Relaxed structures: P4/mmm TiAl(101) on I4/mcm KInTe2(100)

9 cells of TiAl(101) on 2 of KInTe2(100), with [010] along [010]; the film is strained by +2.4% and −0.9% in the plane and −0.3% along its normal. The learned potential PET-MAD placed the film on the substrate, for up to three pairs of terminations. DFT then relaxed up to 6 Å on each side of the interface, with the rest of the substrate held and the rest of the film rigid, and the same atoms of each slab alone.

The interface (45 Al, 24 In, 24 K, 48 Te and 45 Ti atoms), relaxed in r2SCAN+rVV10:
186
Lattice="0 8.6211 0 -14.6714 0 0 0 0 50.4" pbc="T T F"
Te -7.337 1.601 7.114
Te -0.001 1.601 7.114
Te -11.004 7.028 7.119
Te -3.668 7.028 7.119
In -12.839 0.004 8.552
In -9.168 0.004 8.552
In -5.503 0.004 8.552
In -1.833 0.004 8.552
K -12.834 4.316 8.83
K -9.174 4.314 8.832
K -5.498 4.316 8.83
K -1.839 4.314 8.832
Te -11.004 1.516 10.093
Te -3.668 1.516 10.093
Te -7.337 7.109 10.094
Te -0.001 7.109 10.094
Te -7.336 2.77 11.484
Te -0.001 2.77 11.484
Te -11.002 5.85 11.485
Te -3.666 5.85 11.485
K -12.838 0 12.987
K -9.17 0 12.987
K -5.502 0 12.987
K -1.834 0 12.987
In -12.838 4.311 12.987
In -9.17 4.311 12.987
In -5.502 4.311 12.987
In -1.834 4.311 12.987
Te -11.004 2.788 14.51
Te -3.668 2.788 14.51
Te -7.336 5.833 14.51
Te 0 5.833 14.51
Te -7.336 1.523 15.775
Te 0 1.523 15.775
Te -11.004 7.098 15.775
Te -3.668 7.098 15.775
In -12.838 0 17.297
In -9.17 0 17.297
In -5.502 0 17.297
In -1.834 0 17.297
K -12.838 4.311 17.297
K -9.17 4.311 17.297
K -5.502 4.311 17.297
K -1.834 4.311 17.297
Te -11.004 1.523 18.82
Te -3.668 1.523 18.82
Te -7.336 7.098 18.82
Te 0 7.098 18.82
Te -7.336 2.788 20.085
Te 0 2.788 20.085
Te -11.004 5.833 20.085
Te -3.668 5.833 20.085
K -12.838 0 21.608
K -9.17 0 21.608
K -5.502 0 21.608
K -1.834 0 21.608
In -12.838 4.311 21.608
In -9.17 4.311 21.608
In -5.502 4.311 21.608
In -1.834 4.311 21.608
Te -11.004 2.788 23.131
Te -3.668 2.788 23.131
Te -7.336 5.833 23.131
Te 0 5.833 23.131
Te -7.336 1.523 24.396
Te 0 1.523 24.396
Te -11.004 7.098 24.396
Te -3.668 7.098 24.396
In -12.838 0 25.919
In -9.17 0 25.919
In -5.502 0 25.919
In -1.834 0 25.919
K -12.838 4.311 25.919
K -9.17 4.311 25.919
K -5.502 4.311 25.919
K -1.834 4.311 25.919
Te -3.726 1.547 27.434
Te -10.97 1.59 27.358
Te -14.619 7.053 27.388
Te -7.34 7.064 27.4
K -8.014 1.296 29.178
Te -13.889 2.859 29.163
Te -10.598 5.341 29.538
K -1.465 0.435 29.604
Te -6.412 4.14 29.696
Te -2.476 5.298 29.678
K -4.978 7.648 30.029
K -11.982 8.448 30.134
In -12.282 3.929 31.37
In -0.698 3.859 31.45
In -8.562 4.725 31.474
In -4.393 4.615 31.651
Te -9.906 1.953 31.794
Te -3.498 1.712 31.893
Te -14.587 7.479 31.883
Te -7.893 7.638 31.86
Al -1.536 1.813 33.949
Ti -13.814 0.362 34.047
Ti -8.968 0.382 33.991
Al -11.482 1.799 34.043
Ti -13.841 3.282 33.956
Ti -8.94 3.298 34.036
Ti -13.802 6.067 34.009
Ti -8.907 6.129 34.044
Al -6.376 7.545 34.027
Al -1.705 7.498 33.989
Al -6.565 1.824 34.131
Al -6.513 4.622 34.055
Al -11.359 4.742 34.072
Al -1.68 4.69 34.063
Al -11.404 7.536 34.1
Ti -4.019 0.334 34.154
Ti -4.068 3.24 34.17
Ti -4.029 6.068 34.172
Ti -0.842 0.35 36.264
Ti -10.584 0.367 36.331
Ti -5.704 0.373 36.336
Al -13.05 1.8 36.331
Al -8.134 1.811 36.326
Ti -10.606 3.228 36.291
Ti -0.83 3.232 36.279
Al -13.016 4.668 36.304
Al -8.133 4.654 36.337
Ti -5.724 6.093 36.306
Ti -0.799 6.106 36.301
Al -13.005 7.539 36.309
Al -8.124 7.569 36.3
Al -3.236 1.794 36.361
Ti -5.704 3.234 36.383
Al -3.234 4.677 36.386
Ti -10.554 6.109 36.364
Al -3.246 7.522 36.385
Ti -12.163 0.36 38.628
Ti -7.273 0.36 38.628
Ti -2.382 0.36 38.628
Al -14.608 1.797 38.628
Al -9.718 1.797 38.628
Al -4.827 1.797 38.628
Ti -12.163 3.234 38.628
Ti -7.273 3.234 38.628
Ti -2.382 3.234 38.628
Al -14.608 4.671 38.628
Al -9.718 4.671 38.628
Al -4.827 4.671 38.628
Ti -12.163 6.108 38.628
Ti -7.273 6.108 38.628
Ti -2.382 6.108 38.628
Al -14.608 7.545 38.628
Al -9.718 7.545 38.628
Al -4.827 7.545 38.628
Ti -13.764 0.357 40.907
Ti -8.873 0.357 40.907
Ti -3.983 0.357 40.907
Al -11.316 1.798 40.93
Al -6.426 1.798 40.93
Al -1.535 1.798 40.93
Ti -13.764 3.231 40.907
Ti -8.873 3.231 40.907
Ti -3.983 3.231 40.907
Al -11.316 4.671 40.93
Al -6.426 4.671 40.93
Al -1.535 4.671 40.93
Ti -13.764 6.105 40.907
Ti -8.873 6.105 40.907
Ti -3.983 6.105 40.907
Al -11.316 7.545 40.93
Al -6.426 7.545 40.93
Al -1.535 7.545 40.93
Ti -10.476 0.357 43.168
Ti -5.586 0.357 43.168
Ti -0.696 0.357 43.168
Ti -10.476 3.231 43.168
Ti -5.586 3.231 43.168
Ti -0.696 3.231 43.168
Ti -10.476 6.104 43.168
Ti -5.586 6.104 43.168
Ti -0.696 6.104 43.168
Al -12.901 1.792 43.289
Al -8.01 1.792 43.289
Al -3.12 1.792 43.289
Al -12.901 4.666 43.289
Al -8.01 4.666 43.289
Al -3.12 4.666 43.289
Al -12.901 7.54 43.289
Al -8.01 7.54 43.289
Al -3.12 7.54 43.289

The strained slab of P4/mmm TiAl(101) alone (45 Al and 45 Ti atoms), relaxed in r2SCAN+rVV10:
90
Lattice="0 8.6211 0 -14.6714 0 0 0 0 22.4" pbc="T T F"
Al -11.408 1.767 6.546
Al -6.518 1.767 6.546
Al -1.627 1.767 6.546
Al -11.408 4.641 6.546
Al -6.518 4.641 6.546
Al -1.627 4.641 6.546
Al -11.408 7.515 6.546
Al -6.518 7.515 6.546
Al -1.627 7.514 6.546
Ti -13.832 0.331 6.673
Ti -8.942 0.33 6.673
Ti -4.051 0.331 6.673
Ti -13.832 3.205 6.673
Ti -8.941 3.204 6.673
Ti -4.051 3.204 6.673
Ti -13.832 6.077 6.673
Ti -8.941 6.078 6.673
Ti -4.051 6.078 6.673
Ti -10.54 0.331 8.905
Ti -5.65 0.331 8.905
Ti -0.759 0.331 8.905
Al -12.979 1.768 8.897
Al -8.088 1.768 8.897
Al -3.198 1.768 8.898
Ti -10.54 3.205 8.905
Ti -5.65 3.205 8.905
Ti -0.759 3.205 8.905
Al -12.979 4.642 8.898
Al -8.088 4.642 8.897
Al -3.198 4.642 8.898
Ti -10.54 6.079 8.905
Ti -5.649 6.079 8.905
Ti -0.759 6.079 8.905
Al -12.979 7.515 8.897
Al -8.088 7.516 8.897
Al -3.198 7.516 8.898
Ti -12.136 0.332 11.201
Ti -7.245 0.332 11.201
Ti -2.355 0.332 11.201
Al -14.581 1.769 11.201
Al -9.691 1.769 11.201
Al -4.8 1.769 11.201
Ti -12.136 3.205 11.201
Ti -7.245 3.205 11.201
Ti -2.355 3.205 11.201
Al -14.581 4.642 11.201
Al -9.691 4.642 11.201
Al -4.8 4.642 11.201
Ti -12.136 6.079 11.201
Ti -7.245 6.079 11.201
Ti -2.355 6.079 11.201
Al -14.581 7.516 11.201
Al -9.691 7.516 11.201
Al -4.8 7.516 11.201
Ti -13.736 0.329 13.479
Ti -8.846 0.329 13.479
Ti -3.955 0.329 13.479
Al -11.289 1.769 13.502
Al -6.399 1.769 13.502
Al -1.508 1.769 13.502
Ti -13.736 3.203 13.479
Ti -8.846 3.203 13.479
Ti -3.955 3.203 13.479
Al -11.289 4.643 13.502
Al -6.399 4.643 13.502
Al -1.508 4.643 13.502
Ti -13.736 6.076 13.479
Ti -8.846 6.076 13.479
Ti -3.955 6.076 13.479
Al -11.289 7.517 13.502
Al -6.399 7.517 13.502
Al -1.508 7.517 13.502
Ti -10.449 0.329 15.741
Ti -5.558 0.329 15.741
Ti -0.668 0.329 15.741
Ti -10.449 3.202 15.741
Ti -5.558 3.202 15.741
Ti -0.668 3.202 15.741
Ti -10.449 6.076 15.741
Ti -5.558 6.076 15.741
Ti -0.668 6.076 15.741
Al -12.873 1.764 15.862
Al -7.983 1.764 15.862
Al -3.092 1.764 15.862
Al -12.873 4.638 15.862
Al -7.983 4.638 15.862
Al -3.092 4.638 15.862
Al -12.873 7.511 15.862
Al -7.983 7.511 15.862
Al -3.092 7.511 15.862
